Relaxed surfaces of Ti2V3C4 (C2/m)

Miller indices refer to the conventional cell with roughly a = 9.4 Å, b = 4.2 Å, c = 6.7 Å, beta = 135.0°. A slab's termination, or an adsorbate's site, needn't be the most stable one. Unless it was free, the lattice is the bulk crystal's, which may come from another functional.

A (010) slab (40 C, 20 Ti and 30 V atoms), relaxed in r2SCAN:
90
Lattice="9.3556 0 0 -0.1552 9.446 0 0 0 23.1532" pbc="T T F"
C 1.876 0.966 7.281
C 8.45 1.9 7.286
C 5.505 2.823 7.286
C 2.724 3.757 7.281
C 6.476 5.689 7.281
C 3.695 6.623 7.286
C 0.75 7.546 7.286
C 7.325 8.479 7.281
Ti 6.632 0.958 7.387
Ti 7.324 3.765 7.387
Ti 1.877 5.681 7.387
Ti 2.569 8.488 7.387
V 0 0 7.456
V 3.662 2.089 7.525
V 0.938 2.634 7.525
V 4.6 4.723 7.456
V 8.262 6.812 7.525
V 5.538 7.357 7.525
V 4.678 0 9.411
C 6.513 0.962 9.449
C 7.443 3.761 9.449
V -0.078 4.723 9.411
C 1.758 5.685 9.449
C 2.687 8.484 9.449
Ti 1.919 0.924 9.487
C 3.741 1.884 9.487
V 8.356 2.027 9.498
V 5.6 2.696 9.498
C 0.859 2.839 9.487
Ti 2.681 3.799 9.487
Ti 6.519 5.647 9.487
C 8.342 6.607 9.487
V 3.601 6.75 9.498
V 0.844 7.419 9.498
C 5.459 7.562 9.487
Ti 7.281 8.522 9.487
V 0 0 11.577
Ti 6.612 0.941 11.577
C 1.835 0.964 11.577
C 8.415 1.867 11.577
V 3.696 2.05 11.577
V 0.904 2.673 11.577
C 5.54 2.856 11.577
C 2.765 3.759 11.577
Ti 7.344 3.782 11.577
V 4.6 4.723 11.577
Ti 1.857 5.664 11.577
C 6.436 5.687 11.577
C 3.66 6.59 11.577
V 8.296 6.773 11.577
V 5.504 7.396 11.577
C 0.785 7.579 11.577
Ti 2.588 8.505 11.577
C 7.365 8.482 11.577
V 4.678 0 13.742
Ti 1.919 0.924 13.666
C 6.513 0.962 13.705
C 3.741 1.884 13.666
V 8.356 2.027 13.656
V 5.6 2.696 13.656
C 0.859 2.839 13.666
Ti 2.681 3.799 13.666
C 7.443 3.761 13.705
V -0.078 4.723 13.742
Ti 6.519 5.647 13.666
C 1.758 5.685 13.705
C 8.342 6.607 13.666
V 3.601 6.75 13.656
V 0.844 7.419 13.656
C 5.459 7.562 13.666
C 2.687 8.484 13.705
Ti 7.281 8.522 13.666
V 3.662 2.089 15.628
V 0.938 2.634 15.628
V 8.262 6.812 15.628
V 5.538 7.357 15.628
V 0 0 15.697
V 4.6 4.723 15.697
Ti 6.632 0.958 15.766
Ti 7.324 3.765 15.766
Ti 1.877 5.681 15.766
Ti 2.569 8.488 15.766
C 1.876 0.966 15.872
C 8.45 1.9 15.868
C 5.505 2.823 15.868
C 2.724 3.757 15.872
C 6.476 5.689 15.872
C 3.695 6.623 15.868
C 0.75 7.546 15.868
C 7.325 8.479 15.872

A (20-3) slab (24 C, 12 Ti and 18 V atoms), relaxed in r2SCAN:
54
Lattice="4.2266 0 0 2.1133 10.6106 0 0 0 25.2797" pbc="T T F"
C 2.113 2.03 7.342
C 4.227 4.205 7.364
C 2.113 6.406 7.392
C 4.227 8.567 7.351
V 4.227 2.283 7.544
Ti 2.113 4.287 7.505
Ti 4.227 6.379 7.507
V 2.113 8.317 7.602
V 4.227 10.595 7.571
Ti 2.113 2.12 9.484
C 4.227 2.162 9.519
C 2.113 4.3 9.536
V 2.113 6.356 9.538
C 2.113 8.436 9.509
V 4.227 8.594 9.502
C 4.227 10.585 9.513
Ti 4.227 0.037 9.608
V 4.227 4.137 9.585
V 2.113 4.413 11.541
Ti 2.113 8.454 11.534
C 4.227 0.042 11.628
V 4.227 2.131 11.585
C 4.227 4.219 11.58
C 2.113 6.352 11.588
C 4.227 8.518 11.616
Ti 4.227 6.418 11.681
V 4.227 10.457 11.658
V 4.227 0.175 13.622
Ti 4.227 4.214 13.599
C 4.227 2.114 13.664
Ti 2.113 2.178 13.746
C 2.113 4.28 13.691
V 2.113 6.219 13.738
C 4.227 6.413 13.699
V 4.227 8.501 13.695
C 4.227 10.59 13.652
V 2.113 4.276 15.741
C 2.113 6.332 15.744
V 4.227 6.495 15.695
Ti 4.227 10.595 15.672
C 4.227 0.047 15.767
V 4.227 2.038 15.778
C 2.113 2.196 15.77
Ti 2.113 8.512 15.796
C 4.227 8.47 15.761
V 4.227 0.037 17.709
V 2.113 2.315 17.678
V 4.227 8.349 17.736
Ti 4.227 4.253 17.773
Ti 2.113 6.345 17.775
C 4.227 2.065 17.929
C 2.113 4.226 17.888
C 4.227 6.427 17.916
C 2.113 8.602 17.937

A (40-1) slab (40 C, 20 Ti and 30 V atoms), relaxed in r2SCAN:
90
Lattice="4.2266 0 0 0 20.8219 0 0 0 23.5109" pbc="T T F"
C 2.113 0.091 7.37
C 0 10.502 7.37
C 2.113 4.106 7.458
Ti 0 4.294 7.537
C 0 6.316 7.457
C 2.113 8.316 7.511
C 0 14.517 7.458
Ti 2.113 14.705 7.537
C 2.113 16.727 7.457
C 0 18.727 7.511
V 0 8.314 7.647
Ti 2.113 10.315 7.578
V 2.113 18.725 7.647
Ti 0 20.726 7.578
V 2.113 2.071 7.664
V 2.113 6.347 7.695
V 0 12.482 7.664
V 0 16.758 7.695
V 2.113 4.145 9.494
V 0 14.556 9.494
Ti 2.113 0.041 9.618
C 2.113 2.111 9.611
C 0 4.156 9.645
C 2.113 6.273 9.615
V 2.113 8.337 9.641
C 2.113 10.394 9.648
Ti 0 10.452 9.618
C 0 12.522 9.611
C 2.113 14.567 9.645
C 0 16.684 9.615
V 0 18.748 9.641
C 0 20.805 9.648
Ti 0 6.184 9.7
Ti 2.113 16.595 9.7
V 0 2.157 9.774
V 2.113 12.568 9.774
V 2.113 10.365 11.591
V 0 20.776 11.591
C 0 2.103 11.723
Ti 2.113 6.324 11.729
C 2.113 8.35 11.723
C 2.113 12.514 11.723
Ti 0 16.735 11.729
C 0 18.761 11.723
Ti 2.113 2.013 11.782
V 0 4.169 11.755
C 0 6.235 11.788
C 0 10.399 11.787
Ti 0 12.424 11.782
V 2.113 14.58 11.755
C 2.113 16.646 11.788
C 2.113 20.81 11.787
V 0 8.383 11.92
V 2.113 18.794 11.92
V 0 6.18 13.737
V 2.113 16.591 13.737
Ti 0 2.154 13.811
Ti 2.113 12.565 13.811
V 2.113 0.001 13.87
C 2.113 2.064 13.896
C 0 4.182 13.866
C 2.113 6.226 13.9
Ti 2.113 8.296 13.893
C 0 8.354 13.863
V 0 10.412 13.87
C 0 12.475 13.896
C 2.113 14.593 13.866
C 0 16.637 13.9
Ti 0 18.707 13.893
C 2.113 18.765 13.863
V 2.113 4.193 14.016
V 0 14.604 14.016
V 2.113 1.99 15.816
V 2.113 6.267 15.847
V 0 12.401 15.816
V 0 16.678 15.847
V 0 0.024 15.864
Ti 0 8.433 15.933
V 2.113 10.435 15.864
Ti 2.113 18.844 15.933
C 2.113 0.021 15.999
Ti 0 4.044 15.974
C 0 10.432 15.999
Ti 2.113 14.455 15.974
C 0 2.021 16.054
C 2.113 4.232 16.053
C 2.113 8.247 16.141
C 2.113 12.432 16.054
C 0 14.643 16.053
C 0 18.658 16.141
